Relaxed surfaces of ZnIn2Te4 (I-4)

Miller indices refer to the conventional cell with roughly a = 6.2 Å, c = 12.4 Å. A slab's termination, or an adsorbate's site, needn't be the most stable one. Unless it was free, the lattice is the bulk crystal's, which may come from another functional.

A (101) slab (6 In, 12 Te and 3 Zn atoms), relaxed in r2SCAN with the first 9 atoms held:
21
Lattice="6.2116 0 0 -3.1058 6.9661 0 0 0 29.8121" pbc="T T F"
Te -1.48 3.336 11.522
Te 1.758 6.384 12.73
Zn 3.106 4.197 13.457
Te 1.48 2.134 13.935
In 3.106 0.021 14.847
Te -1.758 4.934 15.64
In 0 2.812 16.237
Te 4.731 0.566 17.082
Te 1.758 3.614 18.29
Te 4.807 2.125 7.057
Te 1.515 4.952 8.351
Zn 5.851 0.3 8.459
In 3.212 2.821 9.142
Te 1.477 0.817 10.23
In -0.003 5.538 10.638
Zn 3.15 1.493 18.979
Te -1.46 6.269 19.424
In 0.079 4.098 20.485
In 2.755 6.731 21.23
Te 4.421 2.133 21.289
Te 1.581 4.792 22.721

A (100) slab (8 In, 16 Te and 4 Zn atoms), relaxed in r2SCAN:
28
Lattice="6.2116 0 0 0 12.4709 0 0 0 27.1726" pbc="T T F"
Te 4.713 11.035 7.089
Te 1.617 7.606 7.154
In 0.018 9.26 8.591
Zn 2.717 6.741 9.245
In 3.494 11.958 9.302
Te 1.498 4.614 10.245
Te 4.851 1.671 10.392
Te 4.553 7.994 10.57
Te 1.449 10.765 10.665
In 6.184 6.225 12.005
Zn 0.014 0.059 12.051
In 3.081 3.134 12.056
Te 4.588 10.864 13.381
Te 1.752 7.866 13.482
Te 1.353 1.63 13.691
Te 4.73 4.629 13.791
Zn 3.091 6.295 15.121
In 0.025 9.37 15.116
In 3.133 12.461 15.168
Te 1.656 4.529 16.508
Te 4.764 1.758 16.602
Te 4.466 7.906 16.781
Te 1.608 10.849 16.927
Zn 0.388 0.506 17.927
In 5.823 5.722 17.87
In 3.087 3.024 18.582
Te 1.489 1.371 20.018
Te 4.604 4.8 20.084

A (110) slab (8 In, 16 Te and 4 Zn atoms), relaxed in r2SCAN with the first 14 atoms held:
28
Lattice="7.6271 0 0 -2.5684 7.1817 0 0 0 30.0024" pbc="T T F"
Te 3.978 2.811 11.562
In 3.814 0 11.656
Te -1.346 6.081 11.749
Te -0.124 2.66 13.655
Zn 0 0 13.852
In 2.529 3.591 13.852
Te 2.512 6.403 14.048
In -1.284 3.591 16.048
Te -1.12 6.401 15.954
Te 3.752 2.49 16.141
Te 2.405 6.251 18.048
In 0 0 18.244
Zn 2.529 3.591 18.244
Te -0.017 2.812 18.44
Te 3.642 2.525 7.248
Te -1.139 6.412 7.171
In 5.907 3.835 7.832
Te 2.405 6.258 9.268
In 0.005 0.01 9.403
Zn 2.57 3.582 9.35
Te 0.048 2.793 9.746
In 3.793 0.052 20.399
Te 4.008 2.859 20.383
Te -1.348 6.078 20.58
In 2.038 3.707 22.13
Zn 7.415 0.314 22.18
Te 2.484 6.431 22.829
Te 0.009 2.499 23.424

A (103) slab (8 In, 16 Te and 4 Zn atoms), relaxed in r2SCAN with the first 12 atoms held:
28
Lattice="6.2116 0 0 -3.1058 11.2113 0 0 0 27.2647" pbc="T T F"
In 3.106 4.355 11.005
Te 1.348 6.493 11.539
In 3.106 8.67 11.868
Te 1.48 10.956 12.124
Zn 0 1.774 12.732
Te 4.863 4.033 13.185
Te -1.48 8.035 14.079
In 0 10.404 14.459
Te 1.348 1.331 14.994
In 3.106 3.508 15.323
Te 1.48 5.794 15.579
Zn 3.106 7.823 16.187
Te 1.363 7.201 6.969
Te 4.832 0.566 7.209
In 2.681 9.311 7.966
Te 4.55 4.848 8.609
In -0.314 2.437 8.844
Zn 0.088 6.858 9.199
Te -1.361 9.146 9.699
Te 1.704 1.905 10.636
Te 1.782 10.119 16.616
Te 4.767 2.885 17.484
In 0.07 5.267 18.026
In -0.386 9.787 18.36
Te -1.803 7.396 18.478
Zn 2.704 2.816 19.133
Te 1.639 0.568 19.758
Te 1.64 4.867 20.201
